Relaxed structures: Fd-3m ZnAl2O4(100) on Fm-3m SrO(100)

2 cells of ZnAl2O4(100) on 5 of SrO(100), with [010] along [01-3]; the film is strained by +1.0% and +1.0% in the plane and −0.9% along its normal. The learned potential PET-MAD placed the film on the substrate, for up to three pairs of terminations. DFT then relaxed up to 6 Å on each side of the interface, with the rest of the substrate held and the rest of the film rigid, and the same atoms of each slab alone.

The interface (36 Al, 107 O, 35 Sr and 18 Zn atoms), relaxed in r2SCAN+rVV10:
196
Lattice="3.6408 7.2816 0 -7.2816 3.6408 0 0 0 50.4" pbc="T T F"
Sr 0 0 7.254
O -1.821 1.816 7.325
Sr -3.641 3.641 7.254
Sr 0 3.641 7.254
O -5.462 5.457 7.325
O -1.822 5.457 7.325
O 1.819 5.457 7.325
Sr -3.641 7.282 7.254
Sr 0 7.282 7.254
O -1.822 9.098 7.325
O -0.001 0.001 9.805
Sr -1.82 1.822 9.804
O -3.642 3.642 9.805
O -0.001 3.642 9.805
Sr -5.461 5.463 9.804
Sr -1.82 5.463 9.804
Sr 1.821 5.463 9.804
O -3.642 7.283 9.805
O -0.001 7.283 9.805
Sr -1.82 9.104 9.804
Sr 0 0 12.386
O -1.82 1.82 12.386
Sr -3.641 3.641 12.386
Sr 0 3.641 12.386
O -5.461 5.461 12.386
O -1.82 5.461 12.386
O 1.82 5.461 12.386
Sr -3.641 7.282 12.386
Sr 0 7.282 12.386
O -1.82 9.102 12.386
O 0 0 14.96
Sr -1.82 1.82 14.96
O -3.641 3.641 14.96
O 0 3.641 14.96
Sr -5.461 5.461 14.96
Sr -1.82 5.461 14.96
Sr 1.82 5.461 14.96
O -3.641 7.282 14.96
O 0 7.282 14.96
Sr -1.82 9.102 14.96
Sr 0 0 17.534
O -1.82 1.82 17.534
Sr -3.641 3.641 17.534
Sr 0 3.641 17.534
O -5.461 5.461 17.534
O -1.82 5.461 17.534
O 1.82 5.461 17.534
Sr -3.641 7.282 17.534
Sr 0 7.282 17.534
O -1.82 9.102 17.534
Sr -1.847 1.824 20.04
O -0.026 0.029 20.146
O -3.638 3.603 20.096
O -0.026 3.581 20.108
Sr -5.465 5.472 20.091
Sr -1.814 5.473 20.074
Sr 1.831 5.465 20.089
O -3.617 7.295 20.121
O 0.027 7.315 20.118
Sr -1.809 9.083 20.173
O -1.79 5.299 22.446
O 1.813 5.432 22.482
O -5.487 5.496 22.545
Sr -3.684 3.834 22.645
Sr -0.113 0.06 22.747
Sr 0.089 3.67 22.671
O -1.595 9.064 22.714
Sr -3.711 7.296 22.789
Sr -0.115 6.971 22.856
O -1.678 2.109 23.385
Al -1.739 8.987 24.537
O -2.073 7.247 24.651
O -3.236 9.834 24.71
Al -2.479 1.959 24.909
O -4.024 2.921 24.978
O 0.694 7.596 25.114
Zn -2.001 6.066 26.041
Zn -3.611 10.684 26.245
O -2.329 2.242 26.725
O 0.691 3.237 26.806
Al -4.061 3.16 26.871
O -4.307 7.653 26.942
Al 0.429 7.654 26.902
O -1.134 8.713 26.927
O -3.356 5.019 26.978
O -5.719 4.205 27.059
Al 1.382 4.898 27.14
O -0.305 5.883 27.065
Al -5.022 5.988 27.121
O 2.096 6.666 27.159
Zn -0.847 2.745 27.889
Zn -2.715 8.201 27.905
O -4.098 3.353 28.809
O -4.927 5.722 28.935
O 0.511 7.557 28.851
Al -5.887 4.074 28.977
Al -3.153 4.98 28.959
O 1.282 5.146 28.96
Al -0.465 5.908 28.976
Al 2.262 6.825 29.005
O -0.39 1.199 29.055
O -1.409 4.231 29.061
O -2.22 6.649 29.055
O -3.219 9.716 29.065
Zn -3.632 1.816 29.932
Zn -5.446 7.257 30.015
O -6.07 4.042 30.86
O -3.011 5.034 30.862
O -0.608 5.863 30.86
O 2.45 6.855 30.862
Al -0.444 1.352 30.966
Al -1.354 4.083 30.966
Al -2.264 6.813 30.966
Al -3.174 9.544 30.966
O -2.1 2.304 31.072
O 0.302 3.132 31.072
O -3.921 7.766 31.072
O -1.518 8.593 31.072
Zn -4.54 4.537 31.966
Zn 0.921 6.357 31.966
O -0.485 1.516 32.859
O -1.313 3.917 32.858
O -2.305 6.977 32.859
O -3.133 9.379 32.858
Al -2.265 2.262 32.965
Al 0.466 3.171 32.965
Al -4.085 7.723 32.965
Al -1.355 8.632 32.965
O -4.044 3.007 33.07
O 1.417 4.827 33.07
O -5.036 6.067 33.07
O 0.426 7.887 33.07
Zn -1.808 5.447 33.963
Zn -3.629 10.908 33.963
O -2.429 2.222 34.856
O 0.63 3.214 34.857
O -4.249 7.683 34.856
O -1.19 8.675 34.857
Al -4.084 3.172 34.962
Al 1.377 4.993 34.962
Al -4.994 5.904 34.962
Al 0.467 7.724 34.962
O -5.741 4.125 35.068
O -3.339 4.952 35.068
O -0.28 5.945 35.068
O 2.122 6.773 35.068
Zn -0.899 2.717 35.962
Zn -2.72 8.178 35.962
O -4.126 3.336 36.855
O 1.335 5.156 36.855
O -4.953 5.738 36.854
O 0.508 7.558 36.854
Al -5.906 4.082 36.96
Al -3.175 4.991 36.961
Al -0.445 5.903 36.96
Al 2.286 6.812 36.961
O -0.403 1.186 37.066
O -1.395 4.246 37.066
O -2.224 6.647 37.066
O -3.215 9.708 37.066
Zn -5.467 7.263 37.926
Zn -0.006 9.084 37.926
O -6.061 4.032 38.868
O -3.017 5.038 38.862
O -0.6 5.852 38.868
O 2.444 6.858 38.862
Al -0.456 1.339 38.962
O -2.114 2.334 39
O 0.302 3.097 39.031
Al -1.344 4.099 38.972
Al -2.276 6.8 38.962
O -3.935 7.796 39
O -1.518 8.559 39.031
Al -3.164 9.56 38.972
Zn -4.499 4.44 39.966
Zn 0.962 6.26 39.966
O -0.559 1.534 40.838
Al -2.312 2.295 40.83
O -2.379 6.995 40.838
Al -4.132 7.756 40.83
Al 0.464 3.134 40.897
O -1.296 3.901 40.919
Al -1.356 8.595 40.897
O -3.116 9.362 40.919
O -4.044 2.874 41.026
O 1.417 4.694 41.026
O -4.988 6.071 41.146
O 0.473 7.891 41.146
Zn -0.054 0.03 42.264
Zn -1.874 5.491 42.264
Al -4.802 5.115 42.713
Al 0.659 6.935 42.713
O -3.269 4.716 43.162
O -6.383 4.974 43.188
O 2.192 6.537 43.162
O -0.922 6.795 43.188

The strained slab of Fd-3m ZnAl2O4(100) alone (36 Al, 72 O and 18 Zn atoms), relaxed in r2SCAN+rVV10:
126
Lattice="3.6408 7.2816 0 -7.2816 3.6408 0 0 0 32" pbc="T T F"
O -2.794 9.279 6.717
O -1.465 4.095 6.764
O -0.542 1.254 6.877
O -0.168 7.41 7.155
Zn -0.909 5.668 7.293
Al -1.475 8.513 7.302
Al -0.955 2.698 7.572
Zn -3.568 10.681 7.686
O -2.38 2.239 8.854
O 0.52 3.169 8.859
Al 0.568 7.655 8.948
O -4.398 7.552 9.03
O -1.118 8.802 9.026
O 2.153 6.634 9.114
O -5.707 4.094 9.155
O -3.384 4.946 9.214
Al 1.379 4.878 9.241
Al -5.033 5.856 9.19
O -0.219 5.862 9.194
Al -3.983 3.222 9.257
Zn -2.825 8.146 10.005
Zn -0.911 2.709 10.206
O 0.551 7.559 10.908
O -4.999 5.707 11.043
Al 2.293 6.787 11.048
O -4.115 3.323 11.067
Al -5.915 4.037 11.073
Al -3.175 5.023 11.074
O 1.309 5.134 11.06
Al -0.46 5.916 11.056
O -0.4 1.156 11.18
O -1.415 4.249 11.201
O -2.216 6.674 11.174
O -3.229 9.674 11.176
Zn -5.449 7.245 12.132
Zn 0.018 9.02 12.091
O -6.076 4.035 12.976
O -3.018 5.027 12.977
O -0.615 5.855 12.976
O 2.444 6.847 12.977
Al -0.45 1.344 13.082
Al -1.36 4.075 13.082
Al -2.271 6.805 13.082
Al -3.181 9.537 13.082
O -2.107 2.297 13.188
O 0.295 3.124 13.188
O -3.928 7.758 13.188
O -1.525 8.585 13.188
Zn -4.547 4.529 14.082
Zn 0.914 6.35 14.082
O -0.492 1.508 14.975
O -1.319 3.91 14.974
O -2.312 6.969 14.975
O -3.14 9.371 14.974
Al -2.272 2.254 15.08
Al 0.459 3.163 15.081
Al -4.092 7.716 15.08
Al -1.361 8.625 15.081
O -4.051 2.999 15.186
O 1.41 4.819 15.186
O -5.043 6.059 15.186
O 0.419 7.88 15.186
Zn -1.815 5.439 16.079
Zn -3.636 10.9 16.079
O -2.436 2.214 16.972
O 0.623 3.206 16.973
O -4.256 7.675 16.972
O -1.197 8.668 16.973
Al -4.091 3.165 17.078
Al 1.37 4.985 17.078
Al -5.001 5.896 17.078
Al 0.46 7.716 17.078
O -5.748 4.117 17.184
O -3.346 4.945 17.184
O -0.287 5.938 17.184
O 2.115 6.765 17.184
Zn -0.906 2.709 18.078
Zn -2.727 8.17 18.078
O -4.133 3.328 18.971
O 1.329 5.149 18.971
O -4.96 5.73 18.97
O 0.501 7.551 18.97
Al -5.913 4.075 19.076
Al -3.182 4.984 19.076
Al -0.451 5.895 19.076
Al 2.279 6.804 19.076
O -0.41 1.179 19.181
O -1.402 4.239 19.181
O -2.231 6.64 19.181
O -3.222 9.7 19.181
Zn 1.808 3.615 20.041
Zn -0.013 9.076 20.041
O -6.068 4.024 20.984
O -3.024 5.03 20.978
O -0.607 5.845 20.984
O 2.437 6.851 20.978
Al -0.463 1.331 21.077
O -2.121 2.327 21.116
O 0.295 3.09 21.146
Al -1.351 4.091 21.088
Al -2.283 6.793 21.077
O -3.942 7.788 21.116
O -1.525 8.551 21.146
Al -3.171 9.552 21.088
Zn -4.506 4.432 22.082
Zn 0.955 6.253 22.082
Al -2.319 2.287 22.946
Al -4.139 7.748 22.946
O -0.566 1.526 22.954
Al 0.457 3.126 23.013
O -1.303 3.893 23.034
O -2.386 6.987 22.954
Al -1.363 8.587 23.013
O -3.123 9.355 23.034
O -4.051 2.866 23.142
O 1.41 4.687 23.142
O -4.995 6.063 23.261
O 0.466 7.883 23.261
Zn -1.881 5.484 24.38
Zn 3.58 7.304 24.38
Al -4.809 5.107 24.829
Al 0.652 6.928 24.829
O -3.276 4.708 25.278
O -6.39 4.967 25.304
O 2.185 6.529 25.278
O -0.929 6.787 25.304

The interface (36 Al, 107 O, 35 Sr and 18 Zn atoms), relaxed in r2SCAN+rVV10:
196
Lattice="3.6408 7.2816 0 -7.2816 3.6408 0 0 0 50.4" pbc="T T F"
Sr 0 0 7.107
Sr -3.641 3.641 7.107
Sr 0 3.641 7.107
Sr -3.641 7.282 7.107
Sr 0 7.282 7.107
O -1.821 1.816 7.178
O -5.462 5.457 7.178
O -1.822 5.457 7.178
O 1.819 5.457 7.178
O -1.822 9.098 7.178
O -0.001 0.001 9.659
Sr -1.82 1.822 9.657
O -3.642 3.642 9.659
O -0.001 3.642 9.659
Sr -5.461 5.463 9.657
Sr -1.82 5.463 9.657
Sr 1.821 5.463 9.657
O -3.642 7.283 9.659
O -0.001 7.283 9.659
Sr -1.82 9.104 9.657
Sr 0 0 12.239
O -1.82 1.82 12.239
Sr -3.641 3.641 12.239
Sr 0 3.641 12.239
O -5.461 5.461 12.239
O -1.82 5.461 12.239
O 1.82 5.461 12.239
Sr -3.641 7.282 12.239
Sr 0 7.282 12.239
O -1.82 9.102 12.239
O 0 0 14.813
Sr -1.82 1.82 14.813
O -3.641 3.641 14.813
O 0 3.641 14.813
Sr -5.461 5.461 14.813
Sr -1.82 5.461 14.813
Sr 1.82 5.461 14.813
O -3.641 7.282 14.813
O 0 7.282 14.813
Sr -1.82 9.102 14.813
Sr 0 0 17.388
O -1.82 1.82 17.388
Sr -3.641 3.641 17.388
Sr 0 3.641 17.388
O -5.461 5.461 17.388
O -1.82 5.461 17.388
O 1.82 5.461 17.388
Sr -3.641 7.282 17.388
Sr 0 7.282 17.388
O -1.82 9.102 17.388
Sr -1.789 5.448 19.897
Sr 1.848 5.444 19.889
Sr -5.442 5.454 19.946
O -0.001 0.007 19.962
Sr -1.803 1.846 20.03
O -0.033 3.646 19.97
O -3.587 3.657 20.025
O -3.555 7.216 19.966
O 0.004 7.269 20.019
Sr -1.8 9.065 19.977
O 1.889 5.432 22.203
O -5.501 5.388 22.348
O -1.811 9.05 22.456
Sr -3.636 10.789 22.5
Sr 0.296 3.637 22.615
O -1.855 2.006 22.682
Sr -3.879 3.604 22.659
Sr -3.61 7.294 22.664
Sr 0.178 7.262 22.662
O -1.394 5.56 23.408
O 1.995 7.15 24.546
Zn -1.484 1.706 24.622
Al -1.831 4.679 24.847
O -4.596 7.896 24.782
O -3.551 4.741 24.882
O -0.585 3.368 24.967
Al 2.22 5.737 25.485
Zn -4.157 6.336 25.766
O 0.767 5.394 26.638
Al -0.086 3.465 26.748
O -1.619 4.707 26.742
O -3.707 9.864 26.716
O -5.044 3.386 26.873
O -5.741 6.106 26.948
O -0.835 1.701 26.969
O -2.655 7.194 26.974
O -0.34 8.065 26.994
Al -1.985 8.97 27.021
Al -6.554 4.347 27.053
Al -0.88 6.338 27.073
Zn -3.359 3.994 27.641
Zn 2.126 5.82 28.079
O -0.048 3.403 28.704
Al -1.068 1.764 28.833
O -6.59 4.61 28.871
Al -5.585 6.246 28.859
O -1.038 6.442 28.872
Al -2.854 7.13 28.884
Al -0.121 8.159 28.875
O -1.943 8.804 28.86
O -2.812 2.528 28.953
O -3.81 5.49 28.958
O 1.626 7.379 29.006
O -4.627 7.896 28.989
Zn -6.032 3.082 29.924
Zn -0.575 4.85 29.895
O -1.204 1.688 30.775
O -5.427 6.321 30.776
O -3.025 7.149 30.775
O 0.034 8.142 30.776
Al -2.86 2.639 30.881
Al -3.77 5.37 30.88
Al 1.691 7.19 30.88
Al -4.681 8.1 30.881
O -4.517 3.591 30.986
O -2.115 4.419 30.987
O 0.944 5.412 30.986
O -3.935 9.88 30.987
Zn 0.325 2.183 31.88
Zn -1.495 7.644 31.88
O -2.902 2.803 32.773
O -3.729 5.204 32.773
O 1.732 7.025 32.773
O -4.722 8.264 32.773
Al -4.681 3.549 32.879
Al -1.951 4.458 32.879
Al 0.78 5.369 32.879
Al -3.771 9.919 32.879
O -0.171 3.713 32.984
O -6.46 4.293 32.984
O -0.999 6.114 32.984
O -1.991 9.174 32.984
Zn -2.405 1.272 33.878
Zn -4.225 6.733 33.878
O -4.845 3.509 34.771
O -1.786 4.501 34.772
O 0.616 5.329 34.771
O -3.607 9.962 34.772
Al -0.129 3.55 34.876
Al -6.501 4.459 34.877
Al -1.04 6.28 34.877
Al -1.95 9.011 34.876
O -0.876 1.771 34.982
O -5.755 6.239 34.983
O -2.697 7.232 34.982
O -0.294 8.06 34.983
Zn -3.316 4.003 35.876
Zn 2.145 5.824 35.876
O -0.088 3.384 36.769
O -6.542 4.623 36.769
O -1.081 6.443 36.769
O -1.909 8.845 36.769
Al -1.041 1.728 36.875
Al -5.591 6.278 36.875
Al -2.861 7.19 36.875
Al -0.13 8.099 36.875
O -2.82 2.473 36.98
O -3.811 5.533 36.98
O 1.65 7.354 36.98
O -4.64 7.934 36.98
Zn -5.969 3.118 37.866
Zn -0.508 4.939 37.866
O -1.194 1.663 38.77
O -5.426 6.327 38.781
O -3.014 7.124 38.77
O 0.035 8.147 38.781
Al -2.865 2.637 38.87
O -2.114 4.435 38.868
Al -3.785 5.37 38.868
Al 1.676 7.191 38.868
Al -4.685 8.098 38.87
O -3.934 9.896 38.868
O -4.488 3.62 39.025
O 0.973 5.441 39.025
Zn 0.383 2.048 39.878
Zn -1.438 7.509 39.878
O -2.803 2.841 40.733
Al -1.854 4.503 40.651
O -4.623 8.302 40.733
Al -3.675 9.964 40.651
O -0.236 3.621 40.921
O -3.626 5.246 40.872
O 1.835 7.066 40.872
O -2.056 9.082 40.921
O -6.366 4.19 40.969
O -0.905 6.011 40.969
Al -4.599 3.562 41.073
Al 0.862 5.382 41.073
Zn -1.93 1.468 41.877
Zn -3.751 6.929 41.877
Al 0.027 3.426 42.696
Al -1.793 8.887 42.696
O -4.455 2.973 42.795
O 1.006 4.793 42.795
O -0.959 2.203 43.26
O -2.779 7.665 43.26

The strained slab of Fd-3m ZnAl2O4(100) alone (36 Al, 72 O and 18 Zn atoms), relaxed in r2SCAN+rVV10:
126
Lattice="3.6408 7.2816 0 -7.2816 3.6408 0 0 0 32" pbc="T T F"
O -3.314 5.032 6.655
O 1.688 7.157 6.684
O -4.648 7.965 6.792
O -0.661 3.194 7.073
Zn -1.395 1.45 7.208
Al -1.974 4.29 7.226
Al 2.204 5.762 7.49
Zn -4.062 6.46 7.607
O 0.776 5.301 8.77
O -3.608 9.876 8.78
Al 0.077 3.438 8.868
O -1.605 4.584 8.946
O -4.887 3.335 8.951
O -5.619 6.059 9.032
O -0.707 1.645 9.113
O -2.553 7.156 9.073
O -0.23 8.01 9.132
Al -1.878 8.92 9.107
Al -6.391 4.302 9.16
Al -0.828 6.286 9.175
Zn -3.313 3.928 9.924
Zn 2.241 5.772 10.125
O 0.062 3.341 10.828
Al -0.947 1.697 10.975
O -6.46 4.556 10.978
Al -5.477 6.21 10.967
O -0.96 6.387 10.985
Al -2.761 7.1 10.991
Al -0.021 8.086 10.993
O -1.845 8.77 10.962
O -2.703 2.456 11.093
O -3.717 5.456 11.095
O 1.738 7.312 11.12
O -4.528 7.86 11.099
Zn -0.47 4.803 12.01
Zn -5.937 3.026 12.05
O -1.103 1.636 12.895
O -5.326 6.269 12.897
O -2.923 7.097 12.895
O 0.135 8.089 12.897
Al -2.759 2.586 13.001
Al -3.669 5.317 13.001
Al 1.792 7.138 13.001
Al -4.579 8.047 13.001
O -4.416 3.539 13.107
O -2.013 4.366 13.107
O 1.046 5.359 13.107
O -3.834 9.828 13.107
Zn 0.426 2.131 14.001
Zn -1.394 7.592 14.001
O -2.8 2.75 14.894
O -3.628 5.152 14.893
O 1.833 6.972 14.893
O -4.621 8.211 14.894
Al -4.58 3.496 14.999
Al -1.849 4.405 15
Al 0.881 5.317 14.999
Al -3.67 9.867 15
O -0.069 3.66 15.105
O -6.359 4.241 15.105
O -0.898 6.061 15.105
O -1.89 9.121 15.105
Zn -2.303 1.22 15.998
Zn -4.124 6.681 15.998
O -4.744 3.456 16.891
O -1.685 4.448 16.892
O 0.717 5.276 16.891
O -3.506 9.91 16.892
Al -0.028 3.497 16.997
Al -6.4 4.407 16.997
Al -0.938 6.227 16.997
Al -1.848 8.958 16.997
O -0.775 1.718 17.103
O -5.654 6.187 17.103
O -2.595 7.18 17.103
O -0.193 8.007 17.103
Zn -3.214 3.951 17.997
Zn 2.247 5.771 17.997
O 0.013 3.331 18.889
O -6.441 4.57 18.89
O -0.98 6.391 18.89
O -1.807 8.793 18.889
Al -0.939 1.676 18.995
Al -5.49 6.226 18.995
Al -2.76 7.137 18.995
Al -0.029 8.046 18.995
O -2.718 2.421 19.1
O -3.71 5.481 19.1
O 1.751 7.301 19.1
O -4.539 7.882 19.1
Zn -5.868 3.066 19.987
Zn -0.407 4.886 19.987
O -1.092 1.611 20.89
O -5.325 6.274 20.902
O -2.913 7.072 20.89
O 0.136 8.095 20.902
Al -2.764 2.585 20.99
O -2.012 4.383 20.989
Al -3.684 5.318 20.988
Al 1.777 7.138 20.988
Al -4.584 8.046 20.99
O -3.833 9.844 20.989
O -4.387 3.568 21.145
O 1.074 5.388 21.145
Zn 0.484 1.995 21.998
Zn -1.336 7.456 21.998
Al -1.753 4.45 22.771
Al -3.573 9.912 22.771
O -2.702 2.788 22.854
O -4.522 8.249 22.854
O -0.135 3.568 23.041
O -3.525 5.193 22.992
O 1.936 7.014 22.992
O -1.955 9.029 23.041
O -6.264 4.138 23.089
O -0.803 5.958 23.089
Al -4.497 3.509 23.193
Al 0.964 5.33 23.193
Zn -1.829 1.416 23.997
Zn -3.649 6.877 23.997
Al 0.128 3.373 24.817
Al -1.692 8.835 24.817
O -4.354 2.921 24.916
O 1.107 4.741 24.916
O -0.858 2.151 25.38
O -2.678 7.612 25.38
